Relaxed structures: amorphous SiO2/HfO2 with an oxide layer of 75% Gd and 25% Ta

Each slab has the added oxide between SiO2 below and HfO2 above. Learned potentials melted, quenched and relaxed it. DFT then relaxed only its middle, for up to 12 steps.

A slab (Gd6Hf24O110Si24Ta2), relaxed in r2SCAN:
166
Lattice="10.5 0 0 0 10.5 0 0 0 29" pbc="T T F"
O 6.88 1.986 5.149
O 9.453 3.037 5.139
O 0.9 5.006 5.243
O 8.8 5.603 5.364
O 7.811 8.13 5.385
O 8.746 0.333 5.523
O 3.539 5.602 5.541
O 6.226 5.941 5.643
Si 8.409 1.913 5.725
O 4.389 0.881 5.802
O 4.967 3.49 5.848
Si 9.922 4.499 5.759
O 1.839 7.519 5.753
Si 2.026 5.938 6.007
Si 7.684 6.596 5.986
Si 5.539 1.998 6.072
O 10.185 8.838 6.072
Si 8.664 9.329 6.133
O 2.057 10.131 6.054
Si 4.941 5.082 6.159
Si 1.22 8.806 6.496
Si 3.386 0.126 6.843
O 8.416 2.32 7.296
O 10.035 4.465 7.388
O 3.985 9.291 7.529
O 5.978 1.661 7.618
O 1.813 5.718 7.607
O 7.998 6.759 7.6
O 8.048 9.364 7.653
O 4.933 5.23 7.763
O 3.024 1.074 8.087
O 1.264 8.725 8.118
O 1.68 3.224 8.185
Si 0.859 4.606 8.302
O 5.887 7.891 8.312
Si 7.259 2.281 8.412
Si 7.469 8.053 8.452
Si 4.512 8.521 8.83
Si 2.78 2.371 8.963
O 6.752 3.713 8.968
Si 5.242 4.303 9.039
O 4.184 3.099 9.135
O 10.273 0.192 9.206
O 3.653 7.305 9.482
Si 0.784 9.419 9.492
O 7.891 1.472 9.648
O 0.48 4.985 9.822
O 7.928 8.085 10.001
O 4.638 9.536 10.113
O 2.081 9.986 10.244
Si 9.248 0.878 10.269
O 5.028 5.179 10.344
O 2.16 2.09 10.414
O 10.453 8.418 10.457
Si 3.976 6.336 10.761
O 10.076 1.995 11.112
Si 3.415 9.815 11.148
O 2.559 5.76 11.236
Si 8.979 8.607 11.153
Si 1.008 5.312 11.333
O 8.756 10.26 11.339
Si 1.09 2.293 11.577
O 3.854 0.617 12.02
O 4.794 6.976 11.965
O 1.197 3.825 12.088
O 2.94 8.71 12.226
O 0.102 6.12 12.313
O 8.755 8.176 12.657
O 1.541 1.475 12.907
Si 3.08 1.031 13.393
O 6.131 8.959 13.367
O 7.135 6.188 13.624
Ta 5.631 7.251 13.644
Si 2.556 8.686 13.815
O 0.961 8.566 14.017
Gd 7.871 10.155 13.987
O 3.68 2.317 14.12
Gd 9.314 6.495 14.088
O 2.91 10.229 14.337
Gd 1.952 3.885 14.376
O 4.293 5.008 14.439
O 3.518 7.543 14.458
O 10.16 4.206 14.555
O 6.703 1.327 14.903
O 9.699 0.835 15.094
Gd 5.581 3.182 15.119
O 9.241 8.434 15.494
Hf 0.259 9.608 15.615
O 5.628 7.25 15.672
Hf 9.653 2.808 15.771
O 2.151 5.458 15.874
O 7.136 9.611 15.948
O 1.25 2.568 16.02
Ta 4.006 6.121 15.972
O 7.75 3.523 16.094
O 8.27 6.217 16.376
O 1.89 8.849 16.488
O 5.232 4.731 16.827
Hf 6.548 0.74 16.945
Hf 7.44 7.939 16.91
O 5.156 2.202 17.139
Hf 7.165 4.94 17.477
O 0.114 10.23 17.748
O 10.077 3.381 17.759
O 5.378 9.925 17.779
O 3.477 6.304 17.871
Gd 1.552 5.017 17.966
Gd 1.423 1.76 18.11
O 6.288 6.796 18.115
O 0.583 6.972 18.15
O 8.032 0.766 18.292
Hf 1.648 8.771 18.391
O 2.918 3.335 18.648
O 8.511 8.403 18.624
O 2.605 0.115 18.774
O 7.16 3.307 18.799
Hf 4.887 3.157 18.971
O 8.386 5.39 19.067
Hf 9.326 10.271 19.32
Hf 4.746 6.865 19.406
O 3.249 8.292 19.439
Hf 9.069 3.465 19.494
Hf 9.633 6.87 19.475
Hf 4.406 10.095 19.456
O 10.322 1.592 19.832
O 5.235 1.456 19.913
O 0.156 4.965 19.934
O 5.262 4.971 19.899
O 5.649 8.557 20.05
O 0.19 8.689 19.981
O 4.182 3.285 21.579
O 9.432 3.281 21.571
O 4.182 6.785 21.578
O 9.43 6.784 21.571
O 4.184 10.288 21.579
O 9.433 10.285 21.575
O 1.462 3.287 21.767
O 6.711 3.288 21.773
O 1.462 6.785 21.771
O 6.712 6.789 21.778
O 1.463 10.284 21.77
O 6.713 10.29 21.773
Hf 0.348 1.535 22.052
Hf 5.597 1.538 22.062
Hf 0.349 5.034 22.053
Hf 5.6 5.038 22.063
Hf 0.35 8.535 22.055
Hf 5.6 8.539 22.061
Hf 2.933 3.285 23.162
Hf 8.187 3.285 23.16
Hf 2.936 6.784 23.163
Hf 8.19 6.785 23.163
Hf 2.935 10.285 23.162
Hf 8.187 10.287 23.162
O 4.233 1.535 23.539
O 9.485 1.536 23.531
O 4.234 5.037 23.538
O 9.485 5.033 23.528
O 4.234 8.535 23.535
O 9.485 8.53 23.531
O 1.79 1.538 23.578
O 7.042 1.539 23.587
O 1.79 5.035 23.584
O 7.044 5.036 23.589
O 1.791 8.536 23.585
O 7.043 8.541 23.588

A slab (Gd6Hf24O110Si24Ta2), relaxed in r2SCAN:
166
Lattice="10.5 0 0 0 10.5 0 0 0 30" pbc="T T F"
O 8.882 0.385 5.366
O 0.942 1.291 5.459
O 3.593 0.827 5.593
O 0.524 9.231 5.589
O 6.196 0.616 5.678
O 0.556 6.672 5.82
Si 10.387 0.167 5.946
O 2.601 3.229 6.101
Si 7.65 1.052 6.212
Si 2.325 1.642 6.202
O 7.774 2.646 6.159
O 9.667 4.363 6.317
O 2.803 8.039 6.325
Si 1.197 8.036 6.441
O 5.389 7.23 6.508
Si 4.857 0.524 6.577
O 7.023 5.058 6.582
Si 8.195 3.984 6.938
O 4.294 5.002 6.913
Si 0.125 5.529 6.887
Si 5.708 5.776 7.17
Si 4.173 8.086 7.186
Si 2.924 4.26 7.316
O 4.696 9.592 7.278
O 1.544 5.079 7.547
O 10.269 0.291 7.556
O 7.701 0.554 7.764
O 2.305 1.253 7.805
O 4.858 1.587 7.835
O 9.619 6.216 7.981
O 0.794 8.129 8.039
O 8.339 3.732 8.535
O 8.791 8.791 8.461
Si 8.999 10.402 8.466
Si 3.509 1.893 8.712
O 3.242 3.494 8.721
O 3.883 7.493 8.679
Si 9.894 7.629 8.717
O 5.988 5.991 8.757
Si 5.061 6.961 9.696
O 9.192 0.302 10.014
Si 8.107 3.538 10.135
O 3.528 1.375 10.236
O 10.105 7.489 10.291
O 5.834 8.173 10.436
O 7.478 2.098 10.584
O 9.647 3.648 10.665
O 6.999 4.568 10.795
O 4.604 5.937 10.855
Si 8.183 0.761 11.205
O 1.794 3.044 11.214
Si 3.281 2.45 11.446
O 4.593 3.423 11.418
O 0.984 5.465 11.361
Si 5.514 4.757 11.487
Si 0.48 3.94 11.552
O 7.102 10.107 11.578
Si 10.493 6.731 11.653
Si 6.144 8.81 11.916
O 9.206 6.094 12.333
O 9.09 1.212 12.486
O 0.81 7.803 12.588
O 4.745 9.082 12.757
O 3.449 1.825 12.918
O 6.872 7.784 12.978
O 0.04 3.596 13.083
O 5.727 5.016 13.068
O 7.604 3.241 13.62
Gd 7.765 5.727 13.763
Gd 3.36 10.379 13.922
O 5.983 0.509 14.027
Ta 9.272 2.452 13.966
Gd 5.327 2.894 14.113
Si 0.703 8.123 14.167
O 1.16 9.667 14.477
O 9.715 7.649 14.645
Gd 5.764 8.316 14.873
O 1.837 7.186 14.964
O 8.639 0.87 15.104
Si 7.007 0.705 15.25
O 0.367 2.154 15.286
O 3.56 1.599 15.589
O 9.06 3.896 15.565
O 5.424 4.38 15.799
O 3.942 9.247 15.762
O 7.3 6.968 15.857
O 6.406 2.026 15.963
O 6.883 9.838 16.148
Gd 0.305 0.14 16.422
O 2.417 4.909 16.371
Si 1.73 6.407 16.362
Hf 0.395 3.701 16.518
O 0.22 5.834 16.565
Hf 9.259 7.288 16.556
O 4.837 7.016 16.942
O 0.099 8.617 16.973
Gd 7.423 3.558 17.207
Hf 4.362 5.012 17.237
Ta 3.489 1.519 17.411
O 1.647 2.476 17.665
O 8.414 5.702 17.724
O 2.311 7.186 17.691
Hf 3.902 8.746 17.717
O 2.303 10.393 17.807
O 4.91 0.305 17.895
O 8.182 8.527 17.936
O 7.966 1.43 17.958
O 4.001 3.209 18.089
Hf 6.7 6.877 18.054
Hf 6.843 10.229 18.146
O 9.746 3.44 18.181
O 5.995 5.05 18.373
O 5.724 8.584 18.655
O 10.233 0.068 18.837
O 10.259 6.957 19.142
Hf 9.235 1.8 19.512
Hf 9.281 5.18 19.502
Hf 2.225 3.412 19.586
O 3.308 5.273 19.588
Hf 9.445 8.761 19.571
O 3.246 1.521 19.737
Hf 1.771 6.914 19.747
O 3.27 8.584 19.683
Hf 1.668 0.108 19.825
O 0.82 4.897 19.816
O 7.958 3.468 19.902
O 7.713 6.814 19.898
O 7.859 10.327 19.922
O 0.734 1.947 20.143
O 0.865 8.783 20.284
O 5.27 3.39 21.03
O 5.278 10.412 21.018
O 5.237 6.915 21.077
O 8.712 1.627 21.5
Hf 4.325 5.165 21.546
O 8.78 5.201 21.501
O 8.759 8.622 21.488
Hf 4.302 8.663 21.544
Hf 4.331 1.644 21.588
O 2.828 3.421 21.558
O 2.743 6.876 21.58
O 2.785 10.403 21.609
Hf 7.218 3.407 21.858
Hf 7.217 6.911 21.858
Hf 7.218 10.408 21.861
O 6.328 1.658 22.483
O 0.303 3.398 22.515
O 6.329 5.159 22.476
O 0.302 6.904 22.517
O 6.327 8.658 22.485
O 0.302 10.402 22.526
Hf 9.74 1.656 23.231
Hf 9.741 5.157 23.218
Hf 9.74 8.656 23.227
O 3.38 1.654 23.404
O 3.382 5.158 23.403
O 3.384 8.656 23.415
Hf 2.054 3.403 23.451
Hf 2.054 6.905 23.453
Hf 2.055 10.402 23.457
O 8.526 3.406 23.578
O 8.524 6.9 23.573
O 8.523 10.402 23.584
O 1.014 1.657 24.3
O 1.015 5.151 24.291
O 1.013 8.651 24.298

A slab (Gd6Hf24O110Si24Ta2), relaxed in r2SCAN:
166
Lattice="10.5 0 0 0 10.5 0 0 0 30" pbc="T T F"
O 8.595 2.858 5.465
O 0.786 3.398 5.641
O 10.207 0.818 5.729
O 5.875 2.416 5.787
O 2.65 5.409 5.804
O 3.262 2.797 5.94
O 3.583 8.041 6.013
O 1.741 9.798 6.005
Si 10.053 2.413 6.067
O 4.184 0.282 6.226
Si 2.167 3.931 6.345
Si 7.246 3.088 6.366
O 9.866 8.601 6.424
Si 4.482 1.883 6.471
Si 0.245 10.005 6.54
O 7.181 4.684 6.649
O 5.073 6.066 6.577
Si 3.532 6.531 6.617
O 7.477 7.368 6.615
Si 3.209 9.513 6.601
Si 6.567 6.095 7.152
Si 8.673 8.107 7.448
O 10.048 2.59 7.678
O 7.49 2.323 7.775
O 2.063 4.099 7.979
O 4.572 2.184 8.06
O 2.935 6.519 8.138
O 0.291 10.341 8.13
O 3.147 9.309 8.203
O 8.343 9.506 8.242
Si 8.811 2.454 8.697
O 8.938 7.068 8.717
O 6.499 6.269 8.773
Si 2.335 5.307 9.05
Si 9.527 10.202 9.139
Si 3.968 2.564 9.526
O 8.987 1.145 9.608
O 8.808 3.703 9.724
Si 3.292 10.064 9.651
O 3.042 1.196 9.772
O 3.415 4.107 9.811
Si 7.638 6.853 9.759
O 4.788 9.64 10.118
O 1.614 5.998 10.303
O 7.185 8.292 10.328
O 9.999 9.402 10.444
O 5.247 2.378 10.488
O 2.156 9.375 10.554
O 7.742 5.706 10.921
Si 6.082 9.27 11.03
Si 8.232 4.16 11.154
O 6.745 0.252 11.349
Si 0.798 9.294 11.412
Si 6.16 1.762 11.644
O 7.282 2.986 11.803
Si 1.771 6.552 11.87
O 0.731 7.794 12.05
O 3.225 7.147 12.271
O 5.623 8.333 12.265
O 9.279 4.436 12.371
O 0.755 10.494 12.482
O 0.612 2.622 12.797
O 1.298 5.264 12.762
O 5.267 1.563 12.976
O 3.735 9.772 13.049
Si 4.229 8.186 13.116
Si 0.19 4.135 13.175
Si 1.096 1.216 13.485
Si 4.129 0.692 13.726
O 2.705 1.47 13.716
Gd 7.909 4.938 14.522
O 4.402 7.767 14.611
O 10.253 4.283 14.71
O 0.557 0.933 14.959
O 5.893 4.268 15.049
O 4.564 0.592 15.291
O 8.283 6.721 15.263
O 7.625 0.771 15.46
O 3.347 5.571 16.223
O 3.301 3.045 16.276
Gd 2.422 1.044 16.442
Gd 1.407 4.42 16.419
Ta 6.177 0.664 16.542
Ta 4.786 4.314 16.55
Gd 9.52 0.892 16.716
Gd 4.079 7.65 16.763
Gd 9.14 7.547 17.033
O 2.604 9.362 17.022
O 0.656 2.416 17.136
O 5.797 2.492 17.099
O 5.781 9.361 17.078
O 10.316 9.436 17.058
O 5.754 5.909 17.223
O 0.245 6.049 17.266
O 7.266 0.687 18.236
Hf 1.308 9.213 18.534
O 2.062 0.774 18.731
O 2.286 7.394 18.718
O 4.705 4.125 18.79
O 2.007 4.24 18.796
O 7.511 7.657 18.751
O 9.947 0.918 18.907
O 4.851 0.668 18.985
O 7.224 4.193 18.994
O 4.896 7.717 19.027
O 10.022 4.172 19.097
O 10.253 7.766 19.117
Hf 0.797 2.482 19.241
Hf 6.068 2.479 19.215
Hf 6.187 5.962 19.227
Hf 6.061 9.413 19.175
Hf 0.804 5.917 19.284
Hf 3.409 0.65 20.422
Hf 3.418 4.185 20.419
O 2.355 9.373 20.376
Hf 8.85 0.641 20.526
O 7.587 2.271 20.524
Hf 8.642 4.177 20.498
Hf 3.448 7.625 20.474
Hf 8.794 7.774 20.502
O 7.569 9.54 20.473
O 2.34 2.431 20.621
O 2.317 5.904 20.745
O 7.624 6.012 20.68
O 4.856 5.875 20.846
O 4.85 2.503 20.873
O 10.081 5.96 20.946
O 4.84 9.442 20.906
O 10.103 2.418 20.975
O 10.027 9.483 21.006
O 3.683 0.688 22.582
O 8.933 0.694 22.576
O 3.679 4.191 22.579
O 8.928 4.193 22.577
O 3.681 7.692 22.582
O 8.931 7.685 22.579
O 0.958 0.687 22.778
O 6.21 0.688 22.769
O 0.956 4.188 22.782
O 6.206 4.188 22.77
O 0.958 7.682 22.781
O 6.208 7.689 22.77
Hf 5.093 2.437 23.061
Hf 10.344 2.437 23.064
Hf 5.092 5.938 23.059
Hf 10.342 5.935 23.069
Hf 5.092 9.438 23.064
Hf 10.346 9.435 23.063
Hf 2.429 0.685 24.167
Hf 7.68 0.688 24.159
Hf 2.43 4.186 24.168
Hf 7.676 4.187 24.161
Hf 2.43 7.684 24.169
Hf 7.677 7.687 24.162
O 3.723 2.437 24.533
O 8.971 2.44 24.532
O 3.726 5.938 24.536
O 8.971 5.937 24.541
O 3.723 9.44 24.539
O 8.971 9.441 24.53
O 1.281 2.436 24.594
O 6.529 2.438 24.587
O 1.283 5.935 24.6
O 6.53 5.938 24.585
O 1.281 9.434 24.592
O 6.531 9.438 24.587

A slab (Gd6Hf24O110Si24Ta2), relaxed in r2SCAN:
166
Lattice="10.5 0 0 0 10.5 0 0 0 29" pbc="T T F"
O 8.186 3.61 5.039
O 2.804 2.815 5.058
O 5.684 2.677 5.205
O 4.209 0.537 5.269
O 9.304 6.249 5.296
O 7.726 0.898 5.423
O 0.268 4.088 5.379
O 0.856 7.983 5.48
Si 4.201 2.12 5.631
Si 7.235 2.443 5.714
Si 9.264 4.665 5.712
O 8.827 8.846 5.722
O 6.186 9.282 5.701
O 3.549 8.567 5.789
Si 1.425 3.113 5.949
Si 9.853 7.605 6.032
Si 4.667 9.713 6.09
Si 7.643 9.903 6.115
O 0.707 1.694 6.343
Si 2.077 8.446 6.464
O 1.689 9.894 7.069
O 4.124 2.274 7.237
O 7.365 2.613 7.336
O 1.978 3.761 7.335
O 8.797 4.752 7.267
Si 0.971 0.713 7.626
O 2.145 7.383 7.697
O 10.065 7.369 7.658
O 4.688 10.034 7.678
O 7.71 10.076 7.725
Si 2.926 2.761 8.204
Si 7.881 3.848 8.254
O 10.11 0.345 8.389
O 1.993 1.491 8.633
O 6.615 4.988 8.595
Si 0.854 7.152 8.661
O 5.274 7.441 8.904
Si 8.75 10.213 8.941
Si 4.789 9.038 9.01
O 0.765 5.627 9.194
O 3.405 3.538 9.52
Si 6.001 6.11 9.603
O 8.456 3.489 9.678
O 8.935 8.754 9.706
O 3.332 9.223 9.66
O 0.982 8.164 9.919
O 5.884 9.707 9.959
O 8.089 0.64 10.081
O 4.929 5.365 10.625
O 7.245 6.676 10.574
Si 2.037 9.199 10.63
Si 0.755 5.192 10.762
Si 6.847 0.019 10.934
Si 3.614 4.417 10.88
O 1.38 0.105 11.017
O 2.322 5.395 11.2
Ta 8.745 7.699 11.245
O 0.394 3.677 11.251
O 9.972 6.163 11.271
O 6.111 1.167 11.723
Gd 8.664 3.645 11.821
O 7.557 9.345 11.893
O 2.63 8.49 11.992
O 3.68 3.332 12.098
Gd 1.301 1.819 12.317
O 10.016 8.698 12.432
O 9.341 1.715 12.857
O 5.156 8.974 12.9
Si 3.583 9.242 13.047
O 3.201 0.364 13.133
Gd 5.032 2.051 13.296
O 8.015 7.136 13.266
O 9.418 4.782 13.616
O 7.172 2.949 13.656
Hf 6.912 8.868 13.818
Si 8.198 1.748 14.038
Si 10.122 8.711 14.02
O 7.066 0.496 14.313
Si 8.958 6.136 14.271
O 10.348 7.129 14.505
O 3.134 8.806 14.541
O 1.804 2.117 14.588
O 0.673 9.722 14.737
O 8.803 9.229 14.864
Hf 2.548 0.302 15.25
O 4.457 1.084 15.349
O 9.085 1.763 15.442
O 8.084 5.977 15.611
O 6.053 8.798 15.585
O 2.638 5.198 15.746
Gd 1.938 7.449 15.812
Hf 6.001 0.081 16.261
Hf 9.597 0.081 16.317
Gd 1.247 3.343 16.404
O 1.03 0.897 16.707
O 5.353 5.133 16.691
Si 3.762 5.226 16.949
O 2.528 9.391 16.864
O 0.271 8.019 17.147
O 7.758 0.219 17.317
Hf 7.249 5.529 17.34
O 10.171 5.001 17.596
O 4.803 0.038 17.743
O 3.372 6.66 17.687
O 3.256 3.887 17.789
O 7.755 3.799 18.232
O 8.317 7.106 18.17
Ta 1.359 9.881 18.281
O 9.965 10.453 18.368
Hf 10.333 6.763 18.638
O 0.891 2.983 18.785
O 2.551 0.364 19.186
Hf 9.547 3.733 19.194
O 6.34 5.89 19.21
O 1.32 8.229 19.391
Hf 8.098 0.193 19.46
O 1.461 5.611 19.516
Hf 4.662 0.19 19.599
O 6.402 1.409 19.606
O 6.455 9.325 19.577
Hf 2.492 3.759 19.672
Hf 2.965 7.076 19.668
Hf 7.281 7.568 19.828
Gd 6.035 3.571 19.86
O 9.034 1.963 20.117
O 4.007 2.268 20.139
O 9.256 5.46 20.143
O 3.912 5.258 20.201
O 3.968 8.773 20.18
O 8.923 8.819 20.177
O 2.533 0.172 21.797
O 7.784 0.165 21.797
O 2.53 3.66 21.794
O 7.781 3.668 21.797
O 2.535 7.166 21.793
O 7.783 7.165 21.798
O 5.063 0.166 21.988
O 10.31 0.165 21.995
O 5.059 3.664 21.99
O 10.308 3.666 21.993
O 5.061 7.166 21.994
O 10.311 7.164 21.987
Hf 3.944 1.914 22.281
Hf 9.196 1.915 22.281
Hf 3.948 5.415 22.276
Hf 9.195 5.415 22.281
Hf 3.949 8.917 22.279
Hf 9.197 8.914 22.281
Hf 1.283 0.165 23.382
Hf 6.532 0.165 23.381
Hf 1.282 3.664 23.38
Hf 6.529 3.664 23.381
Hf 1.283 7.163 23.376
Hf 6.533 7.164 23.384
O 2.577 5.414 23.747
O 2.577 8.917 23.748
O 0.134 1.916 23.808
O 2.575 1.916 23.756
O 5.383 1.914 23.807
O 7.824 1.917 23.752
O 0.136 5.417 23.806
O 5.385 5.415 23.805
O 7.826 5.417 23.756
O 0.136 8.912 23.807
O 5.385 8.918 23.809
O 7.827 8.915 23.754

A slab (Gd6Hf24O110Si24Ta2), relaxed in r2SCAN:
166
Lattice="10.5 0 0 0 10.5 0 0 0 29" pbc="T T F"
O 7.322 1.73 5.078
O 6.641 9.567 5.157
O 9.236 10.458 5.186
O 7.495 7.1 5.344
O 0.609 8.67 5.303
O 7.77 4.581 5.396
O 1.306 0.767 5.546
Si 7.697 0.242 5.63
O 10.034 6.24 5.609
O 4.83 7.526 5.745
O 2.22 6.694 5.803
Si 0.179 10.134 5.841
Si 6.352 8.117 5.889
O 3.028 2.708 6.016
Si 7.357 3.101 5.984
Si 8.454 5.959 5.986
O 4.219 4.967 6.106
Si 0.727 7.261 6.103
Si 3.73 6.478 6.37
O 5.844 3.1 6.601
Si 1.938 1.7 6.718
Si 4.263 3.494 6.772
O 8.655 2.882 6.913
O 7.672 0.173 7.264
O 0.671 2.4 7.519
O 6.643 8.289 7.472
O 0.143 10.117 7.471
O 8.443 6.073 7.619
O 0.541 7.594 7.704
O 2.887 0.908 7.805
O 3.634 6.554 7.967
Si 9.725 2.888 8.1
Si 7.491 9.409 8.273
O 3.903 3.24 8.365
Si 0.024 8.908 8.552
O 10.012 4.357 8.735
O 8.919 8.784 8.775
Si 8.526 5.107 8.953
Si 3.245 1.927 9.058
O 7.462 3.902 9.191
O 9.382 1.874 9.337
Si 3.814 7.058 9.482
O 3.218 8.63 9.575
O 6.806 9.986 9.624
Gd 7.256 1.831 9.916
O 1.986 2.216 9.943
O 0.717 9.363 9.94
O 4.44 1.243 10.022
O 5.278 7.08 10.091
O 8.428 6.099 10.219
O 2.773 6.166 10.396
Si 2.159 9.184 10.637
O 0.264 6.813 11.001
Gd 0.379 1.766 11.258
Gd 6.345 8.458 11.305
O 2.409 0.106 11.402
Si 3.968 0.711 11.506
Si 9.204 6.668 11.525
Si 1.747 6.587 11.557
O 8.568 1.183 11.711
O 2.173 8.169 11.928
O 8.393 7.98 11.988
O 1.031 3.565 12.113
O 4.776 9.946 12.071
O 6.28 2.127 12.232
O 3.799 1.984 12.494
O 9.364 5.592 12.695
O 4.979 4.443 12.822
Si 7.707 1.637 12.994
O 1.976 5.848 12.974
Si 5.043 2.828 13.104
O 4.971 7.237 13.215
Si 1.516 4.33 13.401
O 8.207 2.989 13.632
Si 5.425 5.761 13.669
Gd 3.355 8.842 13.923
O 6.998 5.772 14.004
O 7.49 0.449 14.078
O 0.363 1.378 14.119
Hf 8.801 4.692 14.326
O 2.637 3.672 14.391
O 0.33 4.339 14.526
O 5.249 2.583 14.688
O 1.247 8.947 14.816
Gd 9.839 10.131 15.025
O 4.688 10.213 14.992
O 4.907 5.54 15.28
Hf 0.638 2.567 15.662
O 3.213 7.461 15.727
Ta 6.294 0.239 15.796
O 8.769 6.025 15.848
Hf 3.915 3.509 15.964
Gd 6.984 7.074 15.98
O 7.342 9.2 15.983
O 9.154 3.528 16.127
O 7.273 1.673 16.547
Si 4.031 6.329 16.512
Hf 1.252 7.76 16.534
O 10.162 1.081 16.627
O 2.615 2.111 16.561
O 10.014 8.713 16.867
O 3.227 5.079 17.045
O 0.554 6.058 17.008
O 5.217 6.94 17.453
O 4.991 3.029 17.64
Hf 9.413 5.119 17.554
O 5.367 0.177 17.666
O 0.282 3.405 17.709
Hf 8.752 2.01 17.808
O 7.946 6.839 18.171
O 2.198 7.973 18.24
Hf 3.623 1.479 18.296
O 8.326 10.475 18.332
O 7.834 3.981 18.351
Hf 9.003 8.654 18.573
O 2.411 0.089 18.905
O 2.62 2.916 19.249
Hf 6.154 3.423 19.282
Hf 6.513 0.098 19.392
Hf 6.001 7.138 19.391
O 7.428 1.853 19.49
Ta 0.828 3.359 19.514
O 10.312 5 19.745
O 7.244 8.711 19.683
O 10.2 1.896 19.81
O 5.384 5.244 19.833
Hf 2.092 8.981 19.816
O 4.966 1.615 19.883
O 4.619 8.557 19.896
O 10.498 8.733 19.853
O 1.006 3.436 21.529
O 6.254 3.441 21.522
O 1.008 6.941 21.527
O 6.256 6.937 21.52
O 1.007 10.438 21.532
O 6.256 10.438 21.521
O 3.725 3.438 21.713
O 8.98 3.44 21.721
O 3.73 6.939 21.721
O 8.978 6.942 21.716
O 3.729 10.441 21.714
O 8.982 10.438 21.722
Hf 4.845 1.69 22.001
Hf 10.097 1.69 22.013
Hf 4.842 5.188 22.003
Hf 10.093 5.192 22.007
Hf 4.845 8.691 22.001
Hf 10.097 8.689 22.012
Hf 2.259 3.437 23.111
Hf 7.506 3.438 23.108
Hf 2.259 6.939 23.112
Hf 7.506 6.938 23.106
Hf 2.263 10.438 23.113
Hf 7.509 10.437 23.108
O 0.964 1.69 23.489
O 3.408 1.689 23.53
O 6.213 1.691 23.475
O 8.654 1.689 23.534
O 0.961 5.193 23.48
O 3.403 5.185 23.532
O 6.209 5.189 23.478
O 8.651 5.191 23.531
O 0.967 8.688 23.487
O 3.409 8.692 23.531
O 6.213 8.69 23.476
O 8.655 8.687 23.535
